Relaxed structures: amorphous SiO2/HfO2 with an oxide layer of 75% Ga and 25% Ho

Each slab has the added oxide between SiO2 below and HfO2 above. Learned potentials melted, quenched and relaxed it. DFT then relaxed only its middle, for up to 12 steps.

A slab (Ga6Hf24Ho2O108Si24), relaxed in r2SCAN:
164
Lattice="10.5 0 0 0 10.5 0 0 0 29" pbc="T T F"
O 7.79 6.24 5.377
O 4.939 6.402 5.429
O 10.41 6.859 5.367
O 6.233 4.165 5.602
O 9.533 4.225 5.707
O 0.733 9.463 5.738
O 2.525 7.428 5.752
O 2.498 0.951 5.917
Si 6.339 5.727 5.932
O 10.414 1.648 6.024
O 7.831 2.153 5.999
Si 9.263 5.832 5.96
Si 0.988 7.881 6.088
O 5.089 1.95 6.161
Si 1.001 0.464 6.365
Si 9.294 2.764 6.433
Si 6.422 2.822 6.47
Si 3.802 6.824 6.544
Si 3.625 1.691 6.829
O 2.949 3.075 7.315
O 6.349 5.993 7.539
O 4.55 7.909 7.509
O 3.467 5.588 7.577
O 9.305 6.053 7.584
O 0.857 7.606 7.69
O 1.061 4.887 7.927
O 0.977 0.293 7.971
O 7.126 8.416 8.014
O 3.947 0.714 8.062
O 9.174 3.035 8.057
O 6.599 3.22 8.057
Si 2.572 4.368 8.19
Si 5.906 7.375 8.244
Si 0.24 6.236 8.32
O 9.079 9.995 8.702
O 6.504 0.295 8.807
Si 7.905 3.385 9.034
Si 7.565 9.588 9.033
Si 4.965 0.531 9.276
Si 0.048 10.48 9.267
O 2.888 3.881 9.711
O 7.939 4.858 9.832
O 5.577 7.208 9.808
O 0.246 6.322 9.882
O 10.441 1.366 10.094
O 4.337 9.815 10.14
O 5.017 1.804 10.273
O 7.833 2.352 10.276
O 0.645 9.356 10.267
O 7.354 9.004 10.566
O 10.387 3.995 10.914
Si 6.291 7.859 11.105
Si 0.095 2.438 11.281
Si 2.686 3.64 11.312
Si 0.482 5.625 11.334
Si 8.027 5.382 11.391
O 1.669 2.402 11.727
Si 4.066 9.616 11.729
O 2.034 5.066 11.752
O 7.066 6.621 11.781
Si 0.994 8.85 11.78
Si 4.979 1.887 11.887
Si 7.842 2.579 11.877
O 9.444 5.929 12.022
O 0.973 7.21 11.998
O 4.073 3.233 12.11
O 5.226 8.532 12.138
O 2.561 9.215 12.056
O 9.322 1.996 12.349
O 7.62 4.11 12.303
O 4.337 0.532 12.498
O 6.526 1.839 12.494
O 10.417 9.372 12.876
O 4.156 6.186 13.826
Ho 10.136 7.259 13.834
O 0.787 5.071 13.936
Ga 2.399 5.917 14.118
Ho 8.683 10.468 14.305
O 8.396 8.37 14.472
O 1.627 7.605 14.67
O 9.155 3.241 15.223
Ga 10.465 4.457 15.428
O 6.816 5.456 15.399
O 6.623 0.267 15.639
Hf 4.861 6.077 15.638
O 5.895 7.86 15.55
O 9.575 6.123 15.712
Ga 7.685 7.191 15.689
Ga 5.266 9.561 15.692
O 3.414 10.018 15.692
O 9.996 0.347 15.781
O 2.899 5.183 15.807
Ga 7.709 3.962 16.041
Ga 2.336 8.487 16.031
O 3.696 7.438 16.867
O 6.949 2.74 17.195
O 0.789 4.45 17.3
O 8.398 7.633 17.338
O 1.391 9.53 17.366
O 8.333 4.766 17.604
O 4.689 4.986 17.557
O 1.11 7.002 17.588
O 4.974 9.783 17.61
Hf 3.093 0.385 17.654
Hf 10.195 0.503 17.695
Hf 2.711 5.705 17.725
Hf 6.43 0.819 17.85
O 4.392 1.859 17.903
Hf 9.756 6.142 17.853
O 8.223 10.377 17.898
O 1.535 1.639 18.009
O 9.662 2.225 18.687
Hf 0.894 3.311 19.002
Hf 4.911 3.551 18.972
Hf 8.007 3.434 19.071
O 6.416 7.451 19.072
Hf 1.203 8.372 19.149
Hf 4.744 8.364 19.126
Hf 8.056 8.649 19.068
O 2.828 4.253 19.298
O 2.998 7.212 19.332
O 9.845 7.444 19.409
O 2.977 9.914 19.441
O 6.484 2.107 19.452
O 10.215 9.924 19.467
O 6.456 4.675 19.607
O 9.948 4.692 19.555
O 6.391 9.937 19.593
O 1.197 3.503 21.183
O 4.695 3.502 21.183
O 8.196 3.503 21.184
O 1.194 8.753 21.184
O 4.696 8.753 21.186
O 8.196 8.753 21.186
O 1.197 0.778 21.379
O 4.699 0.777 21.379
O 8.196 0.777 21.384
O 1.2 6.028 21.376
O 4.696 6.028 21.38
O 8.197 6.026 21.383
Hf 2.947 4.914 21.668
Hf 6.445 4.915 21.668
Hf 9.948 4.914 21.667
Hf 2.947 10.165 21.668
Hf 6.446 10.164 21.673
Hf 9.947 10.164 21.671
Hf 4.697 2.249 22.767
Hf 8.197 2.249 22.768
Hf 1.198 2.25 22.766
Hf 1.198 7.498 22.766
Hf 4.696 7.499 22.769
Hf 8.198 7.499 22.769
O 2.946 3.542 23.139
O 6.443 3.541 23.139
O 9.947 3.54 23.137
O 2.943 8.792 23.138
O 6.446 8.791 23.144
O 9.947 8.789 23.141
O 2.948 1.102 23.193
O 6.446 1.101 23.198
O 9.947 1.101 23.193
O 9.95 6.349 23.192
O 2.947 6.351 23.195
O 6.445 6.352 23.193

A slab (Ga6Hf24Ho2O108Si24), relaxed in r2SCAN:
164
Lattice="10.5 0 0 0 10.5 0 0 0 29" pbc="T T F"
O 8.519 3.264 5.45
O 7.074 5.351 5.379
O 4.987 6.878 5.539
O 9.658 9.838 5.57
O 0.181 1.954 5.718
O 0.359 4.674 5.73
O 10.15 7.222 5.741
O 5.812 2.971 5.817
O 2.232 6.563 5.808
O 7.643 7.976 5.819
O 3.707 4.437 5.853
Si 7.146 3.866 6.047
Si 6.57 6.749 6.029
Si 9.993 3.36 6.141
Si 3.713 6.039 6.201
Si 9.18 8.419 6.246
Si 0.732 6.16 6.31
Si 0.029 0.477 6.37
O 3.584 1.677 6.462
Si 4.358 3.107 6.551
O 1.559 10.446 6.578
Si 2.772 0.63 7.42
O 6.54 6.491 7.617
O 7.267 3.893 7.672
O 9.779 0.637 7.814
O 9.819 3.483 7.752
O 3.912 6.239 7.805
O 0.684 6.24 7.94
O 9.44 8.628 7.865
O 3.672 9.899 8.022
O 4.418 3.445 8.121
O 2.139 1.494 8.648
Si 8.556 4.02 8.627
Si 5.299 6.483 8.629
O 1.989 4.236 8.757
O 8.817 5.601 8.95
Si 9.726 9.904 8.89
Si 2.99 3.004 9.001
O 5.239 8.017 9.201
Si 1.403 5.657 9.277
Si 4.437 9.412 9.372
O 0.559 9.843 9.739
O 5.389 5.321 9.823
O 8.428 10.066 9.843
O 5.392 0.119 9.928
O 2.384 6.7 10.089
O 8.737 3.557 10.175
O 6.029 2.665 10.529
O 3.581 3.235 10.489
Si 9.263 5.115 10.486
O 0.373 5.317 10.499
O 3.301 9.153 10.477
Si 5.05 3.988 10.767
Si 5.81 1.166 11.094
Si 2.556 7.902 11.173
Si 0.746 10.058 11.348
Si 8.31 10.026 11.453
O 1.749 0.754 11.617
O 1.168 8.526 11.768
O 7.194 0.678 11.891
O 8.782 5.593 11.926
O 7.809 8.617 12.011
O 9.794 10.396 12.025
O 5.109 4.372 12.316
O 4.822 1.066 12.397
O 3.42 7.553 12.49
Ga 2.991 0.995 12.875
Ga 10.07 5.577 13.181
O 2.865 2.773 13.496
O 0.582 4.184 13.534
Ga 8.173 8.269 13.739
Si 3.659 8.513 13.807
Ga 4.604 3.663 13.903
O 2.94 9.944 13.861
O 9.729 7.162 13.997
O 5.238 8.687 14.113
Ho 6.236 0.596 14.235
O 0.727 1.635 14.354
Si 1.475 3.098 14.355
O 8.343 9.976 14.486
O 7.259 7.116 14.831
O 5.175 2.303 14.978
O 3.158 7.418 14.997
O 7.852 1.862 15.14
O 4.624 5.092 15.102
Hf 9.601 0.946 15.273
O 8.215 4.842 15.621
Hf 5.444 6.945 15.569
O 0.778 6 15.703
O 2.024 3.58 15.82
Hf 9.161 6.505 15.91
Si 1.978 7.013 16.093
O 9.947 2.814 16.335
Ga 8.08 3.241 16.384
O 1.316 8.43 16.511
O 4.951 8.503 16.73
O 8.563 8.151 16.791
O 9.881 0.158 17.135
Ho 4.1 4.175 17.056
O 2.786 6.209 17.333
Hf 0.605 4.071 17.388
O 5.803 5.945 17.386
O 9.861 5.744 17.735
O 2.876 0.444 17.777
O 7.347 2.753 17.959
Hf 1.122 9.751 17.976
O 6.403 10.444 18.03
Hf 8.308 9.502 18.142
Hf 4.446 9.515 18.268
O 2.331 3.483 18.373
O 4.724 2.656 18.592
O 10.22 3.244 18.934
O 2.538 8.647 18.905
O 10.171 8.745 18.974
Hf 6.372 1.621 19.172
Hf 2.971 1.812 19.266
Hf 6.285 6.526 19.267
O 7.737 8.004 19.292
Hf 2.956 6.768 19.378
Hf 9.641 6.811 19.397
O 4.842 7.965 19.435
Ga 9.893 1.671 19.606
O 8.32 0.633 19.716
O 1.043 0.693 19.692
O 4.522 5.489 19.824
O 1.091 6.025 19.815
O 4.572 0.474 19.866
O 8.045 5.585 19.88
O 2.842 1.656 21.486
O 6.347 1.653 21.486
O 9.845 1.656 21.489
O 2.841 6.907 21.488
O 6.346 6.903 21.483
O 9.848 6.904 21.483
O 2.845 4.377 21.683
O 6.345 4.376 21.676
O 9.846 4.376 21.685
O 2.844 9.629 21.685
O 6.346 9.625 21.679
O 9.844 9.627 21.68
Hf 1.093 0.243 21.972
Hf 4.596 0.24 21.968
Hf 8.095 0.242 21.97
Hf 1.096 5.492 21.971
Hf 4.595 5.491 21.967
Hf 8.096 5.49 21.966
Hf 2.845 2.904 23.072
Hf 6.345 2.905 23.069
Hf 9.844 2.905 23.075
Hf 2.844 8.155 23.073
Hf 6.346 8.153 23.069
Hf 9.844 8.154 23.069
O 1.095 1.61 23.447
O 4.594 1.608 23.441
O 8.095 1.61 23.445
O 1.093 6.86 23.446
O 4.597 6.857 23.442
O 8.096 6.859 23.439
O 1.095 4.053 23.499
O 4.596 4.05 23.494
O 8.091 4.053 23.496
O 1.092 9.302 23.497
O 4.596 9.3 23.495
O 8.094 9.301 23.496

A slab (Ga6Hf24Ho2O108Si24), relaxed in r2SCAN:
164
Lattice="10.5 0 0 0 10.5 0 0 0 29" pbc="T T F"
O 1.726 0.815 5.425
O 8.563 4.352 5.479
O 9.904 9.843 5.546
O 4.494 1.259 5.624
O 8.873 7.211 5.558
O 7.326 1.817 5.749
O 9.898 2.016 5.783
O 2.766 3.223 5.806
O 5.592 3.574 6.03
Si 0.227 0.651 6.087
Si 2.967 1.622 6.117
Si 8.208 5.837 6.135
O 6.58 5.995 6.087
Si 8.563 2.838 6.164
Si 5.797 2.002 6.292
O 1.761 5.754 6.311
Si 9.53 8.482 6.374
Si 2.728 4.519 6.76
Si 5.654 4.928 6.896
O 0.451 7.987 6.928
O 4.114 5.325 7.021
Si 1.43 6.865 7.462
O 8.553 8.902 7.587
O 0.432 0.506 7.703
O 2.876 1.287 7.711
O 8.64 5.703 7.705
O 8.455 3.114 7.778
O 5.712 1.647 7.863
O 2.737 7.598 8.092
O 2.188 3.916 8.175
O 6.353 4.644 8.342
Si 7.969 4.474 8.552
Si 1.719 0.686 8.686
O 0.811 6.047 8.714
O 6.681 10.021 9.005
Si 5.562 0.653 9.122
Si 8.082 9.222 9.085
O 4.248 10.25 9.284
Si 1.502 4.732 9.416
O 1.872 9.798 9.574
Ga 3.138 6.9 9.656
O 9.156 10.342 9.713
O 1.703 1.786 9.808
O 8.193 4.71 10.115
O 0.446 3.879 10.281
O 2.713 5.346 10.332
O 8.058 8.196 10.355
Si 3.258 9.739 10.424
O 5.502 1.486 10.487
O 3.729 8.179 10.78
O 7.99 1.864 10.902
Si 0.99 2.515 11.038
O 6.165 6.287 11.036
Si 9.063 0.684 11.087
Si 7.139 5.042 11.337
O 6.176 3.757 11.449
Si 6.527 2.211 11.477
O 10.389 1.441 11.573
O 3.178 0.032 11.824
Si 7.757 8.629 11.934
Ga 5.144 7.43 11.976
O 2.078 2.918 12.079
O 6.183 8.907 12.136
O 8.57 10.088 12.271
O 8.012 5.128 12.694
O 6.493 1.656 12.985
O 8.316 7.622 13.043
O 4.042 6.696 13.167
Si 3.087 10.412 13.443
Ga 2.545 2.916 13.787
O 2.706 8.906 13.799
O 4.329 2.907 13.91
Si 8.339 6.19 13.894
O 4.581 0.246 14.066
Si 5.377 1.767 14.145
O 2.084 0.941 14.19
Si 3.446 7.565 14.381
Ga 8.838 10.379 14.482
O 9.751 6.017 14.609
O 10.378 9.408 14.684
O 9.714 1.463 14.793
O 1.512 3.915 14.776
O 7.216 6.066 15.067
O 4.794 8.151 15.175
O 2.356 6.895 15.332
O 7.52 9.487 15.356
Ga 0.792 0.303 15.597
O 6.075 1.506 15.554
Ho 0.277 7.55 15.747
Ga 5.654 6.605 15.846
Hf 0.087 3.114 15.874
Hf 5.635 10.047 15.9
O 4.441 5.312 15.963
O 0.841 1.632 16.91
O 8.897 3.499 16.857
O 1.239 9.613 16.968
Hf 2.82 5.468 17.116
O 4.141 10.041 17.234
O 1.044 4.285 17.317
O 9.209 7.306 17.341
O 6.503 7.398 17.369
O 9.116 0.193 17.497
O 6.619 0.085 17.637
Ho 7.844 5.331 17.58
O 6.54 3.515 17.692
O 1.377 7.077 17.677
Hf 7.866 1.927 17.88
O 3.883 7.086 17.884
Hf 8.116 8.968 17.92
Hf 2.736 8.746 18.064
O 3.731 4.563 18.575
Hf 0.204 0.337 18.922
O 4.188 1.817 19.062
O 9.41 2.112 19.125
O 9.379 5.284 19.082
Hf 5.195 0.199 19.166
Hf 5.216 3.506 19.174
Hf 0.339 3.697 19.157
Hf 10.482 6.991 19.154
Hf 5.417 7.299 19.181
O 9.527 8.935 19.3
O 6.443 5.521 19.49
O 6.791 8.828 19.542
O 6.738 1.789 19.604
O 1.365 1.925 19.6
O 4.181 8.963 19.56
O 1.507 9.149 19.575
O 1.35 5.454 19.697
O 0.267 3.689 21.249
O 0.264 0.188 21.25
O 5.513 0.19 21.256
O 5.517 3.689 21.255
O 0.265 7.19 21.251
O 5.514 7.191 21.256
O 2.792 0.19 21.45
O 2.795 3.69 21.449
O 2.793 7.189 21.45
O 8.041 0.19 21.453
O 8.044 3.69 21.453
O 8.042 7.192 21.453
Hf 1.681 1.94 21.733
Hf 6.931 1.941 21.741
Hf 1.682 5.438 21.734
Hf 6.932 5.44 21.739
Hf 1.68 8.939 21.734
Hf 6.929 8.941 21.743
Hf 4.264 0.189 22.84
Hf 9.518 0.189 22.837
Hf 4.267 3.688 22.84
Hf 9.519 3.689 22.837
Hf 4.265 7.188 22.84
Hf 9.518 7.19 22.837
O 0.313 1.94 23.205
O 5.561 1.939 23.212
O 0.313 5.437 23.205
O 5.562 5.439 23.21
O 0.313 8.94 23.208
O 5.561 8.939 23.215
O 3.12 1.94 23.263
O 8.372 1.941 23.266
O 3.121 5.439 23.264
O 8.374 5.442 23.265
O 3.12 8.939 23.262
O 8.373 8.942 23.266

A slab (Ga6Hf24Ho2O108Si24), relaxed in r2SCAN:
164
Lattice="10.5 0 0 0 10.5 0 0 0 29" pbc="T T F"
O 9.453 1.031 5.434
O 2.692 1.472 5.446
O 0.976 9.902 5.426
O 9.105 8.671 5.633
O 3.424 9.337 5.619
O 3.265 4.152 5.669
O 4.354 6.725 5.692
O 8.498 3.562 5.815
Si 9.963 10.041 5.945
Si 2.359 10.477 6.041
O 0.69 3.065 6.064
O 5.934 4.643 6.104
Si 9.647 2.476 6.229
Si 2.338 2.895 6.196
O 8.193 6.123 6.159
Si 4.397 5.188 6.307
Si 4.208 8.184 6.439
Si 7.524 4.675 6.544
O 5.645 8.907 6.717
Si 8.807 7.499 6.766
O 10.143 7.243 7.629
O 9.979 10.101 7.567
O 2.252 0.192 7.673
O 9.347 2.107 7.792
O 2.799 2.696 7.753
O 3.351 7.867 7.792
O 7.481 0.161 7.919
O 3.961 5.355 7.875
O 7.769 8.031 7.872
Si 6.704 9.219 7.902
O 7.533 4.379 8.13
Si 9.003 0.622 8.349
Si 2.952 1.328 8.617
Si 3.072 6.487 8.627
O 1.5 6.109 8.761
O 4.458 0.77 8.881
Si 0.402 7.272 9.036
O 1.031 8.696 9.2
O 5.93 9.07 9.296
Si 7.207 4.215 9.688
Si 4.873 10.09 9.946
O 9.038 0.709 9.992
O 2.177 1.218 10.039
O 6.532 2.772 10.05
O 3.74 6.515 10.112
O 6.176 5.372 10.19
Ga 1.966 9.758 10.21
O 10.128 6.933 10.426
O 3.977 3.811 10.458
O 8.612 4.29 10.48
O 3.648 9.248 10.476
Si 4.632 5.317 10.685
O 5.677 0.418 11.067
Si 6.16 1.9 11.355
Si 8.953 1.062 11.592
O 1.09 10.211 11.703
O 9.849 2.433 11.919
Si 9.178 3.939 11.958
Si 9.957 6.654 11.986
Si 3.911 3.594 12.107
Ga 2.124 1.258 12.186
O 7.506 1.624 12.206
O 4.492 5.145 12.339
O 10.322 5.076 12.316
O 8.444 6.956 12.424
O 5.216 2.618 12.497
O 9.118 10.304 12.544
O 2.514 3.013 12.57
O 3.619 0.386 12.805
O 0.42 7.613 13.029
O 8.017 4.224 13.053
Ga 0.176 9.691 13.212
O 1.269 0.732 13.908
Hf 7.615 5.99 13.926
O 1.971 5.617 13.964
Si 1.645 7.132 14.188
O 2.647 8.36 14.155
Hf 3.291 10.225 14.551
Ho 6.128 1.284 14.719
O 7.567 7.981 14.835
O 5.278 9.726 14.847
O 10.092 9.582 15.037
O 5.85 6.065 15.088
Ho 0.487 4.652 15.235
O 9.114 5.976 15.152
O 4.054 1.603 15.259
O 9.668 2.912 15.336
Hf 0.281 1.198 15.6
O 6.66 3.518 15.551
O 4.068 4.136 15.616
Ga 5.944 8.153 15.631
O 0.908 7.083 15.702
O 1.726 2.82 15.799
Hf 9.349 7.99 15.915
O 8.062 0.993 15.977
Si 5.543 4.701 15.966
Si 3.32 2.763 16.136
O 1.996 10.481 16.223
Ga 8.186 2.842 16.445
O 5.875 1.018 17.273
O 5.25 8.344 17.261
O 8.031 8.727 17.314
O 10.499 5.156 17.387
Ga 7.348 10.463 17.44
O 5.761 5.016 17.511
O 0.146 1.066 17.6
O 3.608 2.568 17.716
O 10.496 8.377 17.735
Hf 1.442 6.602 17.834
O 2.923 5.378 18.089
Hf 1.585 9.947 18.08
O 8.554 3.115 18.226
O 2.623 8.19 18.197
Hf 4.774 1.393 18.892
O 3.284 10.486 18.941
O 8.313 0.033 19.011
Hf 4.49 8.576 19.008
Hf 4.562 4.938 19.053
Hf 9.555 4.962 19.126
O 8.49 6.669 19.108
Hf 9.653 1.556 19.243
Hf 9.068 8.542 19.23
O 5.445 3.172 19.612
O 0.536 6.47 19.58
O 5.175 6.742 19.615
O 5.716 10.113 19.557
O 0.262 10.183 19.648
O 0.17 3.253 19.657
O 2.147 1.451 21.193
O 7.398 1.45 21.194
O 2.147 4.945 21.191
O 7.396 4.947 21.195
O 2.146 8.45 21.188
O 7.395 8.448 21.193
O 4.869 1.446 21.382
O 10.119 1.454 21.389
O 4.869 4.943 21.387
O 10.118 4.949 21.387
O 4.868 8.444 21.385
O 10.118 8.45 21.389
Hf 0.737 3.201 21.677
Hf 5.987 3.195 21.675
Hf 0.732 6.699 21.672
Hf 5.983 6.695 21.676
Hf 0.734 10.201 21.675
Hf 5.984 10.196 21.675
Hf 3.401 1.445 22.776
Hf 8.65 1.45 22.78
Hf 3.398 4.943 22.776
Hf 8.649 4.947 22.779
Hf 3.396 8.444 22.773
Hf 8.646 8.448 22.779
O 2.102 6.7 23.144
O 2.103 10.196 23.148
O 2.106 3.199 23.152
O 4.548 3.192 23.201
O 7.355 3.199 23.152
O 9.798 3.201 23.205
O 4.543 6.693 23.2
O 7.351 6.702 23.151
O 9.794 6.697 23.201
O 4.545 10.195 23.198
O 7.353 10.199 23.151
O 9.795 10.2 23.2

A slab (Ga6Hf24Ho2O108Si24), relaxed in r2SCAN:
164
Lattice="10.5 0 0 0 10.5 0 0 0 29" pbc="T T F"
O 9.097 1.572 5.421
O 8.231 4.339 5.51
O 7.171 6.848 5.511
O 8.261 9.441 5.567
O 0.413 10.182 5.81
Si 9.341 0.075 6.072
Si 8.939 3.014 6.213
O 5.529 4.785 6.182
Si 7.1 5.345 6.192
Si 7.196 8.347 6.199
O 5.653 8.899 6.217
O 3.192 10.084 6.162
O 5.599 0.946 6.395
O 2.897 3.779 6.634
O 10.487 3.394 6.724
Si 4.717 10.113 6.782
Si 1.708 10.411 6.794
O 1.726 1.472 7.233
O 7.702 2.66 7.237
Si 4.393 4.19 7.24
Si 1.526 3.075 7.298
Si 6.295 1.896 7.534
O 9.164 0.213 7.69
O 7.702 8.119 7.728
O 7.541 5.536 7.751
O 5.116 2.912 7.936
O 1.435 9.415 8.05
O 4.487 10.1 8.391
O 4.138 5.215 8.473
O 6.744 0.899 8.725
Si 7.386 6.855 8.695
O 1.603 3.578 8.831
Si 8.28 0.438 9.01
O 5.848 6.997 9.194
Si 1.66 9.593 9.66
Si 4.999 5.739 9.756
O 8.119 9.527 9.826
O 8.427 6.664 9.864
Si 4.437 9.776 9.977
O 8.922 1.423 10.11
O 3.075 8.9 10.059
O 1.743 0.609 10.288
O 6.039 4.613 10.318
Si 1.654 3.746 10.446
O 0.458 8.866 10.447
O 5.663 9.04 10.681
O 4.257 0.61 10.9
O 2.975 2.881 10.906
O 1.939 5.281 10.861
O 4.214 6.341 11.023
Si 7.172 9.357 11.125
Si 2.861 1.319 11.263
O 0.454 3.267 11.384
Si 8.483 6.738 11.459
Si 8.296 1.474 11.628
O 7.537 2.884 11.723
Si 6.715 4.255 11.754
O 10.048 6.812 11.767
Si 0.546 8.072 11.843
O 7.209 0.27 11.898
Si 2.845 6.168 11.852
O 7.707 8.079 11.986
O 7.847 5.41 12.117
O 2.047 7.561 12.095
O 9.382 1.249 12.764
O 2.444 1.209 12.877
O 5.567 4.155 12.859
O 0.161 8.993 13.142
Ho 0.277 2.571 13.33
O 3.121 5.699 13.379
O 10.045 6.791 14.34
Ga 3.057 1.316 14.617
Ga 5.649 4.225 14.626
Si 0.234 8.21 14.572
O 9.152 3.696 14.65
O 7.031 5.792 14.663
Ga 8.854 5.551 14.807
Hf 3.088 6.658 15.136
O 4.735 7.928 15.149
O 1.761 8.151 15.084
O 1.523 2.256 15.233
O 4.073 2.858 15.179
O 6.674 2.817 15.378
Ga 6.406 7.24 15.514
O 8.928 1.265 15.583
Si 8.254 2.749 15.666
Ga 2.452 3.725 15.849
O 1.722 5.333 15.848
O 4.697 5.312 15.784
O 9.949 9.056 15.785
O 6.986 8.992 15.869
O 3.879 0.415 16.013
Ga 8.372 10.088 15.962
O 8.949 5.792 16.587
Ho 4.841 9.143 16.964
Hf 4.803 2.062 17.103
O 8.548 3.073 17.269
O 3.605 7.055 17.396
O 3.362 3.762 17.515
O 6.277 6.949 17.487
O 6.067 0.523 17.585
O 0.981 0.293 17.733
O 1.025 7.248 17.695
O 5.952 3.656 17.773
Hf 10.48 8.96 17.848
O 0.604 3.693 17.867
Hf 4.845 5.417 17.857
O 8.86 10.385 17.876
Hf 10.223 5.635 17.954
Hf 10.144 1.87 18.051
O 9.157 7.7 18.584
O 3.604 1.655 18.73
O 3.503 9.123 18.882
Hf 7.464 3.611 19.144
Hf 2.488 7.263 19.107
Hf 2.371 0.227 19.244
Hf 7.295 0.338 19.191
Hf 2.205 3.791 19.203
O 8.693 5.244 19.241
Hf 7.42 7.053 19.186
O 3.512 5.46 19.41
O 8.786 1.93 19.476
O 6.193 5.413 19.646
O 6.577 8.943 19.596
O 1.06 1.979 19.681
O 1.057 5.487 19.679
O 1.02 8.973 19.665
O 6.263 1.977 19.763
O 2.207 0.201 21.324
O 7.459 0.208 21.331
O 2.209 3.704 21.325
O 7.459 3.698 21.331
O 2.209 7.202 21.329
O 7.458 7.203 21.33
O 4.931 0.204 21.52
O 10.18 0.202 21.52
O 4.931 3.702 21.523
O 10.181 3.704 21.522
O 4.932 7.202 21.524
O 10.18 7.203 21.523
Hf 0.795 1.953 21.806
Hf 6.049 1.953 21.816
Hf 0.797 5.454 21.812
Hf 6.046 5.452 21.814
Hf 0.796 8.953 21.81
Hf 6.046 8.954 21.811
Hf 3.459 0.201 22.909
Hf 8.712 0.202 22.914
Hf 3.459 3.7 22.912
Hf 8.712 3.701 22.915
Hf 3.46 7.201 22.913
Hf 8.711 7.202 22.914
O 2.165 1.953 23.279
O 4.607 1.95 23.338
O 7.416 1.956 23.294
O 9.86 1.951 23.335
O 2.165 5.453 23.287
O 4.607 5.451 23.338
O 7.416 5.454 23.286
O 9.858 5.452 23.337
O 2.166 8.957 23.284
O 4.606 8.952 23.335
O 7.416 8.956 23.284
O 9.858 8.953 23.338

A slab (Ga6Hf24Ho2O108Si24), relaxed in r2SCAN:
164
Lattice="10.5 0 0 0 10.5 0 0 0 29" pbc="T T F"
O 8.393 4.509 5.311
O 8.244 7.063 5.301
O 7.973 9.884 5.385
O 0.347 5.81 5.522
O 7.394 2.097 5.653
O 5.726 4.216 5.786
O 3.001 4.612 5.815
Si 9.213 5.822 5.837
O 9.852 1.128 5.989
Si 7.237 3.66 6.09
Si 8.273 8.459 6.142
Si 8.248 0.815 6.162
O 0.649 3.451 6.232
Si 1.443 4.853 6.325
O 4.195 2.248 6.422
Si 4.308 3.884 6.509
O 9.821 8.393 6.579
Si 0.405 1.994 6.869
O 1.873 1.411 7.12
O 1.326 9.439 7.389
Si 3.43 1.327 7.51
O 9.158 5.789 7.464
O 7.431 8.527 7.558
O 3.8 10.243 7.614
O 7.784 0.582 7.715
O 7.485 3.846 7.702
O 1.698 5.361 7.856
Si 0.031 8.687 7.982
O 4.382 4.26 8.113
O 3.086 7.684 8.176
Si 2.68 9.255 8.237
O 10.147 2.132 8.265
Si 8.338 4.94 8.56
Si 7.905 9.722 8.596
Si 1.965 6.646 8.795
O 0.535 7.417 8.852
O 9.495 9.501 8.926
O 3.798 1.893 8.982
Si 4.389 3.321 9.439
O 7.445 5.982 9.419
O 9.222 4.128 9.639
Si 9.949 2.691 9.739
O 2.313 9.914 9.692
O 7.073 9.53 9.955
O 5.791 3.194 10.209
O 2.416 6.419 10.321
O 0.839 2.952 10.487
O 9.113 1.616 10.62
O 3.342 3.805 10.566
Si 6.929 6.144 10.932
O 5.408 6.507 11.085
Si 2.201 2.97 11.333
Si 2.105 10.355 11.252
Si 7.308 9.105 11.496
O 2.626 1.412 11.59
O 7.85 7.454 11.628
O 0.496 10.465 11.576
O 7.349 4.819 11.8
Si 9.586 0.686 11.891
Ho 3.574 7.174 11.87
Ga 5.922 3.481 11.967
O 2.848 9.174 12.051
O 8.465 10.017 12.128
O 5.899 9.136 12.226
O 10.146 5.434 12.439
O 1.964 3.987 12.598
O 7.077 2.444 12.973
O 9.57 1.728 13.14
Ga 8.987 6.809 13.103
O 4.758 4.088 13.207
Hf 8.596 3.835 13.28
Si 0.853 4.834 13.381
Ga 5.234 9.343 13.88
O 9.845 8.056 13.981
O 3.876 0.108 14.108
O 10.497 3.752 14.208
O 8.126 5.595 14.181
O 1.247 0.859 14.407
O 4.772 7.587 14.354
O 1.416 5.878 14.506
Ga 7.194 1.574 14.71
Si 4.745 3.88 14.805
O 2.017 8.802 14.846
Si 2.419 10.339 14.805
O 6.24 10.477 14.914
Hf 10.305 1.938 15.177
O 8.268 3.126 15.182
O 5.48 2.492 15.31
O 3.255 3.818 15.395
O 5.553 5.198 15.47
Hf 0.526 7.638 15.473
O 8.715 0.639 15.566
Si 4.949 6.765 15.781
Ga 4.729 0.816 15.873
O 2.909 0.367 16.302
Ho 7.819 5.282 16.389
Hf 1.975 4.847 16.502
O 9.429 6.687 16.521
O 3.565 6.474 16.558
O 0.419 3.562 16.746
O 6.053 7.439 16.737
O 0.257 9.032 16.992
O 0.189 1.157 17.115
O 1.231 6.585 17.281
O 5.596 0.615 17.428
Hf 9.131 10.258 17.366
O 8.411 3.863 18.095
Hf 1.84 10.37 18.064
O 8.312 8.705 18.245
Hf 9.953 2.663 18.345
O 2.782 4.603 18.33
O 3.091 8.899 18.274
O 7.63 6.21 18.39
O 8.315 1.214 18.535
Hf 9.959 7.29 18.458
Hf 2.984 7.013 18.649
O 2.75 1.458 18.685
Hf 6.434 7.815 18.821
Hf 6.319 1.016 19.114
O 4.86 6.672 19.349
O 0.145 10.211 19.276
O 5.094 2.646 19.559
Hf 3.007 3.137 19.575
Ga 8.201 4.985 19.619
O 9.874 5.767 19.699
O 1.321 7.238 19.707
O 0.771 2.827 19.777
O 5.983 9.651 19.826
O 7.128 7.096 20.67
O 9.449 8.156 20.821
O 8.745 3.863 20.991
O 3.796 4.523 21.183
O 3.813 1.143 21.343
O 6.427 1.141 21.292
O 9.134 1.246 21.321
O 6.324 4.588 21.302
O 3.863 7.993 21.308
Hf 10.221 10.053 21.258
O 1.042 4.616 21.526
Hf 0.372 6.612 21.509
Hf 5.303 2.869 21.679
Hf 5.41 6.403 21.709
Hf 10.471 2.814 21.786
O 1.114 0.957 21.851
Hf 5.21 10.082 22.022
O 1.135 8.56 22.056
Hf 7.985 7.824 22.38
O 6.009 8.351 22.511
Hf 7.896 4.516 22.704
O 9.288 6.249 22.716
Hf 2.59 4.619 22.828
O 8.724 9.724 22.819
Hf 7.764 1.203 22.857
Hf 2.689 1.339 22.99
Hf 2.83 7.965 22.966
O 3.937 2.94 23.219
O 6.657 2.955 23.187
O 4.015 6.231 23.228
O 6.858 6.19 23.206
O 9.133 2.873 23.339
O 1.56 6.374 23.27
O 1.459 2.948 23.391
O 3.391 9.92 23.414
O 6.147 0.26 23.597
